Relaxed structures: amorphous Al42Sr34Ti16Hf8 oxide

A learned potential made each cell by melting and quenching, and DFT then relaxed it at 0 K.

A cell of the glass, with its volume free (Al18Hf3O61Sr14Ti7), relaxed in r2SCAN+rVV10:
103
Lattice="11.1749 0 0 0 11.1749 0 0 0 11.1749" pbc="T T T"
O 9.24 2.925 0.017
Al 2.119 0.194 0.305
Sr 10.753 5.043 0.277
Sr 5.285 10.877 0.392
O 2.915 1.701 0.678
O 0.085 8.532 0.793
Sr 9.643 0.77 0.913
O 6.534 3.689 1.04
O 7.809 10.236 0.959
Al 8.268 3.52 1.324
O 2.654 10.126 1.405
O 8.711 5.231 1.455
O 2.51 7.334 1.718
O 2.504 4.57 1.814
Al 1.63 8.786 1.762
Hf 1.468 2.785 1.979
Al 10.213 8.703 2.231
O 10.887 3.608 2.332
O 0.784 0.788 2.536
O 8.77 7.83 2.511
O 5.646 9.782 2.539
O 5.337 1.556 2.593
O 6.442 6.368 2.566
O 8.298 2.335 2.674
Al 2.026 5.96 2.693
Sr 4.76 4.14 2.799
Al 8.155 6.165 2.821
O 9.649 10.314 2.804
Hf 7.535 9.649 3
Sr 4.59 7.804 3.055
O 0.541 9.026 3.162
O 0.37 6.067 3.258
Ti 6.808 1.693 3.537
O 2.636 2.768 3.646
Al 0.031 10.751 3.567
Sr 3.513 0.313 3.706
Al 10.573 4.642 3.736
O 7.31 0.096 4.247
O 8.988 5.361 4.157
O 3.003 6.173 4.158
O 2.623 9.338 4.695
O 7.497 8.825 4.843
O 0.067 3.567 4.986
O 6.483 2.594 5.08
O 5.268 5.047 5.136
Al 1.793 3.126 5.158
Sr 0.756 7.509 5.265
O 11.096 10.777 5.287
O 4.772 7.78 5.463
Sr 9.071 2.416 5.85
Ti 3.889 6.162 5.796
O 4.751 10.573 5.764
O 2.078 1.534 5.884
Sr 7.651 6.692 6.011
Al 6.026 3.89 6.202
O 2.569 4.33 6.202
Ti 3.55 9.087 6.175
Hf 6.733 10.266 6.167
Al 1.079 0.241 6.399
O 2.642 7.337 6.741
O 8.285 0.22 6.824
O 7.617 4.381 6.798
O 10.214 7.131 7.036
O 2.179 10.322 7.279
O 5.412 6.265 7.524
O 7.121 8.671 7.487
Sr 9.676 9.545 7.536
O 5.021 3.521 7.581
Sr 3.992 1.177 7.66
O 6.082 0.109 7.938
O 0.124 0.544 7.876
Al 2.018 4.116 7.861
O 0.32 4.477 7.976
O 4.326 8.901 8.146
O 8.502 2.45 8.324
Al 10.557 5.937 8.287
Al 7.998 4.14 8.501
Ti 5.721 7.999 8.605
Ti 7.543 0.849 8.671
O 2.259 2.58 8.789
O 2.999 5.214 8.803
Ti 4.827 5.021 8.856
Ti 1.272 10.767 9.034
O 9.155 5.266 9.112
Sr 2.591 7.495 9.248
O 0.436 9.183 9.209
Sr 10.802 2.484 9.324
O 6.64 4.392 9.586
O 8.612 10.803 9.551
O 0.242 6.653 9.724
O 5 6.64 9.904
O 2.913 10.886 9.921
O 6.467 1.493 10.17
O 6.358 8.863 10.217
Al 10.749 8.136 10.317
O 4.353 3.579 10.403
O 9.038 8.164 10.385
Al 2.729 2.939 10.477
Al 7.944 9.505 10.554
O 0.55 0.364 10.671
Al 6.021 3.106 10.667
O 1.141 3.323 11.124
Sr 7.083 6.367 11.158

A cell of the glass, with its volume free (Al16Hf4O58Sr14Ti6), relaxed in r2SCAN+rVV10:
98
Lattice="11.1227 0 0 0 11.1227 0 0 0 11.1227" pbc="T T T"
Sr 10.394 3.087 0.205
Al 5.589 3.951 0.159
O 8.865 1.026 0.421
Hf 4.668 1.213 0.422
O 0.803 8.165 0.434
Al 9.851 10.671 0.377
Ti 6.796 9.59 0.484
O 3.504 8.684 0.697
O 4.171 3.134 0.911
O 10.871 5.609 0.882
O 8.562 9.543 0.874
Sr 2.237 4.687 1.015
Al 7.532 1.926 1.079
Sr 5.281 6.88 1.168
O 0.024 10.534 1.519
O 6.101 4.666 1.744
O 3.915 0.114 1.897
O 8.466 3.199 1.867
Al 0.608 8.964 2.024
O 6.015 9.071 1.991
O 6.188 1.294 2.088
O 1.017 3.017 2.145
O 8.476 6.185 2.359
Al 10.23 6.165 2.44
Al 7.687 4.646 2.494
Ti 3.829 9.272 2.496
O 10.676 7.821 2.81
O 2.044 9.422 2.991
Sr 1.246 0.739 3.083
O 3.999 7.527 3.207
Sr 8.425 8.688 3.225
O 2.69 4.956 3.337
Al 4.987 0.636 3.377
O 10.839 5.15 3.749
Sr 4.894 3.696 3.785
Ti 0.93 3.79 3.806
O 3.573 1.601 4.099
O 4.641 10.126 4.062
O 10.021 10.715 4.089
O 7.364 4.233 4.168
Al 3.05 6.428 4.209
Sr 8.633 1.913 4.433
O 11.056 2.425 4.438
O 6.215 1.04 4.694
O 1.873 7.203 5.164
O 8.567 6.716 5.436
O 7.603 9.42 5.39
O 1.897 3.731 5.603
Al 7.904 5.083 5.596
O 4.131 5.812 5.557
Sr 2.803 9.265 5.571
Ti 10.52 10.548 5.752
O 1.237 0.13 5.913
Sr 10.991 6.486 5.88
Hf 6.012 10.544 5.863
Hf 3.106 1.543 6.093
O 5.134 8.593 6.325
O 4.348 3.135 6.427
O 8.862 3.848 6.441
Al 3.23 4.522 6.441
Al 8.412 8.225 6.373
O 10.094 8.831 6.46
O 9.582 0.677 6.584
O 6.468 5.29 6.575
Ti 5.462 6.827 6.666
O 4.054 11.099 6.706
Sr 0.058 2.5 6.827
O 6.578 0.136 7.599
O 7.387 7.737 7.725
O 10.957 4.91 7.843
O 2.201 2.003 7.89
Sr 6.307 3.071 7.915
O 2.798 5.182 8.021
Al 9.368 4.169 8.134
O 4.915 6.782 8.337
Sr 5.077 9.52 8.777
Sr 8.596 0.565 8.866
O 9.722 2.682 8.944
O 7.998 4.873 8.868
Al 1.233 5.1 8.862
Sr 1.428 10.934 8.994
O 2.702 8.914 9.118
Al 4.245 5.461 9.311
Al 2.847 2.689 9.38
O 4.362 3.656 9.407
Hf 7.467 6.681 9.439
O 0.972 6.621 9.66
O 10.443 10.633 9.875
O 1.512 3.725 9.966
O 3.163 1.161 10.225
O 9.203 7.112 10.19
O 5.866 5.438 10.32
Ti 2.418 7.88 10.519
O 6.443 8.183 10.505
O 3.394 6.271 10.642
O 5.933 10.926 10.684
Al 10.803 6.928 10.815
O 6.489 2.487 10.858

A cell of the glass, with its volume free (Al18Hf3O61Sr14Ti7), relaxed in r2SCAN+rVV10:
103
Lattice="11.3156 0 0 0 11.3156 0 0 0 11.3156" pbc="T T T"
O 1.9 5.125 0.06
O 10.339 6.351 0.086
Al 4.207 10.19 0.095
Al 0.817 6.503 0.224
O 0.083 10.003 0.258
Al 10.737 0.264 0.679
O 5.379 9.16 0.782
O 8.34 8.477 0.936
Ti 4.688 1.947 1.009
Hf 8.298 6.398 1.05
Al 1.426 9.238 1.012
O 3.678 0.245 1.087
O 6.217 1.053 1.189
O 5.682 3.549 1.208
O 8.222 4.315 1.174
O 0.932 1.168 1.315
Ti 7.374 2.732 1.301
O 9.858 2.022 1.433
O 6.358 6.427 1.496
O 1.301 7.586 1.529
O 9.22 10.935 1.486
Sr 3.813 5.188 1.917
Al 5.616 7.945 2.028
Ti 2.297 0.614 2.317
O 3.438 2.376 2.388
Al 8.405 9.424 2.467
O 1.923 10.141 2.469
Al 9.152 0.908 2.809
O 9.147 6.087 2.907
O 4.239 7.336 2.945
O 7.875 2.186 3.011
Sr 0.136 3.151 3.025
O 6.737 8.736 3.191
O 9.634 8.618 3.485
O 8.323 10.834 3.703
O 2.232 4.431 3.802
Sr 2.286 8.208 3.862
O 10.481 1.07 4.044
O 1.851 1.272 4.031
Sr 7.396 4.668 3.964
O 4.916 3.972 4.178
Ti 3.58 2.837 4.319
O 0.4 6.533 4.439
Ti 9.928 6.886 4.358
Al 6.238 8.273 4.858
Al 0.571 0.489 4.969
Sr 7.071 1.117 5.022
O 4.543 1.355 5.054
Al 1.341 5.16 5.151
O 6.619 6.608 5.244
Hf 9.486 9.875 5.153
O 0.226 10.126 5.342
O 9.298 5.564 5.55
O 4.589 8.488 5.621
O 0.221 3.867 5.661
Sr 4.442 5.855 5.715
O 8.089 3.06 5.767
O 7.457 9.17 5.816
O 9.78 8.057 5.972
O 2.812 3.199 6.055
O 2.122 6.08 6.416
O 8.791 11.168 6.524
Al 4.557 0.682 6.645
O 1.122 1.005 6.649
Hf 9.507 3.892 6.686
Al 1.022 2.853 6.965
Sr 0.511 7.789 7.035
O 6.147 0.163 7.066
O 3.488 10.649 7.073
Sr 7.98 6.942 7.248
Al 4.371 9.024 7.3
Ti 7.288 10.132 7.456
Al 3.594 3.395 7.628
O 10.719 2.65 7.72
Al 1.943 11.194 7.786
O 4.378 1.86 7.953
O 4.632 4.724 8.022
O 5.996 8.882 7.978
Sr 10.274 0.356 8.253
O 1.982 3.553 8.345
O 8.489 4.554 8.297
O 3.179 8.246 8.348
O 0.96 9.864 8.412
O 10.264 6.585 8.542
O 8.413 10.001 8.939
Sr 2.648 5.865 9.001
O 2.284 0.75 9.247
Al 3.97 1.088 9.515
Al 2.017 8.903 9.508
Sr 6.459 4.11 9.691
Ti 9.593 5.402 9.708
O 1.087 7.523 10.039
O 4.902 11.045 10.041
O 7.983 6.115 10.302
Sr 9.971 8.561 10.296
O 10.403 3.857 10.376
O 10.467 1.085 10.459
Sr 1.336 2.756 10.521
O 4.098 2.449 10.624
O 7.841 2.277 10.78
Al 9.566 2.486 11.026
O 2.688 9.414 11.045
Sr 7.2 10.651 11.02

A cell of the glass, with its volume free (Al18Hf3O61Sr14Ti7), relaxed in r2SCAN+rVV10:
103
Lattice="11.3081 0 0 0 11.3081 0 0 0 11.3081" pbc="T T T"
Al 3.399 3.286 0.148
O 5.251 0.362 0.175
O 9.191 2.322 0.232
O 6.201 7.961 0.216
Ti 6.009 9.859 0.168
Sr 7.913 6.172 0.394
Sr 1.643 9.159 0.542
O 2.92 1.715 0.76
Sr 6.922 2.021 0.858
O 10.885 0.687 0.992
O 4.876 3.502 1.023
O 9.873 7.504 1.415
Al 4.18 0.733 1.491
Sr 0.336 5.188 1.571
Al 9.996 1.999 1.758
Al 3.762 6.488 1.778
O 6.803 10.213 1.874
Sr 9.356 10.008 2.034
O 3.245 8.06 2.17
O 3.235 10.772 2.224
O 5.386 6.07 2.273
Al 5.495 4.349 2.39
Sr 1.325 0.804 2.487
O 7.144 3.842 2.462
O 2.725 5.294 2.524
O 0.475 9.769 2.571
O 11.119 2.97 2.694
O 5.352 1.112 2.874
O 8.921 1.243 2.887
O 9.141 5.345 2.934
Ti 9.723 7.046 3.12
Al 3.409 9.363 3.272
Al 6.11 10.821 3.397
O 4.616 3.71 3.844
Sr 6.248 7.647 3.853
O 8.557 8.192 3.861
Al 8.042 4.27 3.974
O 0.006 7.274 4.041
O 4.953 9.68 4.007
Al 0.624 8.938 4.09
Al 3.157 4.778 4.168
Al 5.49 2.236 4.304
Al 8.283 1.258 4.51
O 2.3 9.13 4.634
O 7.256 11.172 4.641
O 7.178 2.621 4.719
O 0.681 1.106 4.791
Hf 0.082 3.024 4.775
O 1.741 3.97 4.78
O 7.022 5.405 4.915
O 9.473 3.865 5.062
O 3.857 5.945 5.28
O 10.903 9.746 5.29
O 4.759 1.387 5.613
Al 10.899 0.089 5.736
O 9.405 1.046 5.888
Sr 2.969 11.007 6.077
Hf 5.629 5.527 6.278
O 5.712 7.592 6.312
Sr 9.379 8.015 6.252
Al 9.655 4.219 6.824
O 11.092 3.048 6.851
Sr 2.83 7.512 6.962
Al 4.451 2.164 7.129
O 4.669 3.885 7.054
O 9.939 5.854 7.207
Sr 7.181 0.311 7.27
O 0.106 0.345 7.389
O 5.042 10.167 7.418
O 7.727 9.204 7.619
O 2.996 1.491 7.755
Al 10.131 1.669 7.838
Ti 5.931 8.68 7.766
O 2.041 9.594 7.912
O 8.865 3.133 8.025
O 6.463 5.423 8.09
O 5.712 1.894 8.374
O 10.426 9.087 8.423
Al 0.491 10.213 8.374
Sr 1.606 3.236 8.49
O 1.872 5.819 8.627
O 9.177 0.438 8.83
O 4.747 7.676 8.836
Hf 5.777 3.816 9.001
Sr 10.72 6.765 9.27
Ti 8.699 9.423 9.384
Sr 3.841 11.204 9.392
O 10.807 2.233 9.49
O 3.952 3.821 9.832
O 8.6 7.788 9.936
O 6.788 10.04 9.854
Ti 9.172 3.396 9.991
O 0.624 10.883 10.029
O 7.304 3.73 10.326
Ti 2.34 5.748 10.346
Ti 10.399 0.498 10.483
O 9.874 4.876 10.59
Al 4.752 7.764 10.562
O 9.329 10.337 10.942
O 4.145 9.364 10.973
O 1.158 6.839 11.104
O 1.848 4.178 11.195
O 3.856 6.434 11.275

A cell of the glass, with its volume free (Al16Hf4O58Sr14Ti6), relaxed in r2SCAN+rVV10:
98
Lattice="11.1175 0 0 0 11.1175 0 0 0 11.1175" pbc="T T T"
O 7.818 2.592 0.03
O 8.654 5.087 0.11
O 2.497 8.532 0.112
Ti 7.123 4.195 0.156
Al 3.58 9.929 0.234
Ti 10.655 4.954 0.347
O 4.25 6.632 0.431
O 0.053 10.456 0.379
O 1.482 5.695 0.539
O 10.918 3.23 0.594
O 6.659 7.945 0.676
O 5.11 2.138 0.906
Al 6.653 9.692 1.064
Ti 2.388 7.05 1.324
O 5.003 10.174 1.372
Sr 9.158 0.598 1.581
Sr 9.332 7.95 1.758
Al 0.914 9.888 1.8
O 2.575 10.474 1.85
Sr 2.23 3.648 1.933
O 6.502 4.369 1.922
O 10.248 5.744 1.974
O 0.953 8.089 2.102
O 7.785 9.863 2.358
Ti 5.749 2.69 2.494
Sr 5.529 6.711 2.747
Al 3.986 10.315 2.846
O 2.941 6.11 2.862
O 7.206 1.819 2.953
O 10.986 10.572 3.05
Sr 8.981 3.938 3.067
O 0.341 3.666 3.411
O 4.228 3.102 3.622
O 4.473 8.826 3.647
O 4.535 0.547 3.757
Sr 0.513 6.368 3.883
O 9.989 8.184 4.234
Sr 6.729 10.644 4.359
Al 10.376 9.893 4.493
O 6.084 4.929 4.686
Al 3.929 1.773 4.808
Al 0.829 3.324 4.969
O 8.763 5.79 4.959
O 7.107 8.111 5.025
O 8.956 10.744 5.098
Sr 3.657 4.987 5.241
O 8.326 3.154 5.329
Al 8.746 7.518 5.259
Al 3.897 8.827 5.298
O 2.327 2.373 5.412
O 2.695 10.081 5.37
Ti 7.395 4.714 5.8
O 1.111 4.849 5.819
O 3.406 7.258 5.928
O 11.044 2.29 6.072
O 0.001 9.92 6.135
O 4.763 1.673 6.344
O 5.146 9.325 6.459
Al 9.408 2.747 6.631
Al 1.627 10.047 6.72
O 8.865 8.165 6.944
Al 1.461 1.938 6.958
Hf 6.721 8.261 7.033
O 6.783 6.17 7.082
Hf 9.306 10.532 7.065
O 9.68 4.309 7.416
O 6.672 3.699 7.511
O 9.089 1.342 7.606
Al 5.117 2.834 7.572
O 4.223 4.355 7.62
O 1.749 0.424 7.674
Al 3.07 7.36 7.654
Hf 0.49 4.806 7.809
O 2.345 8.951 7.915
O 7.433 10.147 7.871
Sr 4.193 10.787 8.149
Al 5.65 5.315 8.152
O 1.802 6.299 8.214
O 1.403 3.126 8.25
O 4.554 6.827 8.567
O 10.021 10.037 8.876
Sr 8.617 5.949 8.959
O 4.996 1.949 9.109
O 6.979 7.83 9.1
Sr 7.366 1.349 9.253
O 10.883 5.384 9.622
Hf 8.377 9.197 9.672
Sr 0.605 8.418 9.757
Sr 3.12 4.977 9.867
O 6.155 5.105 9.872
O 4.785 9.158 10.114
Sr 0.936 1.313 10.205
O 3.28 0.259 10.409
Ti 5.411 7.524 10.366
O 9.479 7.832 10.478
Al 4.072 1.812 10.647
O 2.739 2.883 10.868
O 7.577 10.548 10.894

A cell of the glass, with its volume free (Al18Hf3O61Sr14Ti7), relaxed in r2SCAN+rVV10:
103
Lattice="11.2366 0 0 0 11.2366 0 0 0 11.2366" pbc="T T T"
O 8.747 6.751 0.01
Ti 4.386 6.904 0.136
Hf 5.331 1.377 0.378
Sr 1.494 11.232 0.401
Sr 9.129 3.509 0.706
O 6.84 8.987 0.784
Sr 2.473 3.654 1.031
O 4.016 8.359 1.118
Al 8.202 7.894 1.165
Al 5.606 4.568 1.44
O 10.268 0.914 1.53
O 4.789 3.022 1.505
O 9.509 9.057 1.51
O 1.059 8.76 1.562
O 5.717 0.262 1.933
O 7.231 4.77 1.885
O 0.115 3.601 1.995
O 4.389 5.774 1.954
Al 2.687 8.804 2.148
O 10.811 6.52 2.334
Al 10.819 8.312 2.409
O 1.725 1.562 2.484
Al 11.224 1.905 2.566
O 3.049 10.467 2.562
O 7.542 7.317 2.672
Sr 5.65 8.891 2.907
O 9.212 4.23 3.242
Ti 11.076 4.93 3.246
Al 7.964 5.72 3.296
Al 3.337 6.062 3.321
O 1.826 5.195 3.368
O 7.412 1.81 3.482
O 3.041 7.772 3.529
Al 5.997 0.811 3.583
Ti 2.668 0.567 3.724
Sr 9.127 10.9 3.656
O 10.685 8.832 4.044
O 10.575 1.586 4.138
Al 8.013 3.245 4.166
O 4.358 1.163 4.306
O 6.645 10.623 4.406
O 6.947 4.67 4.473
O 8.961 6.365 4.7
O 4.225 5.573 4.797
O 1.825 10.765 4.937
O 11.155 4.303 5.039
Al 9.667 7.866 5.139
O 5.646 8.247 5.369
Sr 1.649 8.494 5.428
O 2.066 1.919 5.522
Al 5.539 4.543 5.475
O 8.511 9.085 5.686
O 8.618 2.951 5.825
Al 6.786 9.524 5.798
Hf 10.528 2.594 5.854
O 5.563 2.869 5.908
Sr 1.884 4.982 6.032
Al 4.762 6.932 6.01
Ti 3.905 2.097 6.124
O 10.931 7.491 6.33
Ti 1.407 0.406 6.644
O 10.851 0.635 6.708
Sr 8.173 5.243 6.805
O 5.71 5.665 6.834
O 3.317 7.27 6.895
O 3.319 3.484 7.23
O 4.028 0.895 7.444
O 1.649 9.952 7.391
O 6.474 10.176 7.367
O 10.939 3.133 7.789
Sr 9.317 9.673 7.908
Al 11.011 6.883 7.954
Sr 6.682 1.213 8.053
O 0.887 5.551 8.202
Sr 4.074 9.587 8.196
O 1.566 1.226 8.346
O 9.317 6.632 8.323
Sr 3.738 5.542 8.702
O 8.979 0.927 8.808
Ti 10.737 1.365 8.864
Hf 3.191 2.251 9.046
O 0.159 8.205 9.025
Al 1.085 9.672 9.066
O 5.126 2.972 9.233
Al 0.36 4.064 9.218
O 7.778 4.586 9.36
O 11.087 10.826 9.64
O 8.003 9.259 9.732
O 2.086 3.745 9.754
Al 8.952 5.821 9.827
O 5.152 7.835 9.868
O 2.475 9.731 10.039
Al 6.387 3.862 10.087
O 5.812 11.058 10.216
O 11.022 2.413 10.26
O 10.48 4.985 10.266
Ti 6.374 9.276 10.314
O 3.388 1.47 10.908
O 5.448 5.134 10.945
O 2.828 6.305 10.886
O 6.975 2.459 11.06
Sr 0.481 6.964 11.086
Sr 8.953 11.047 11.143
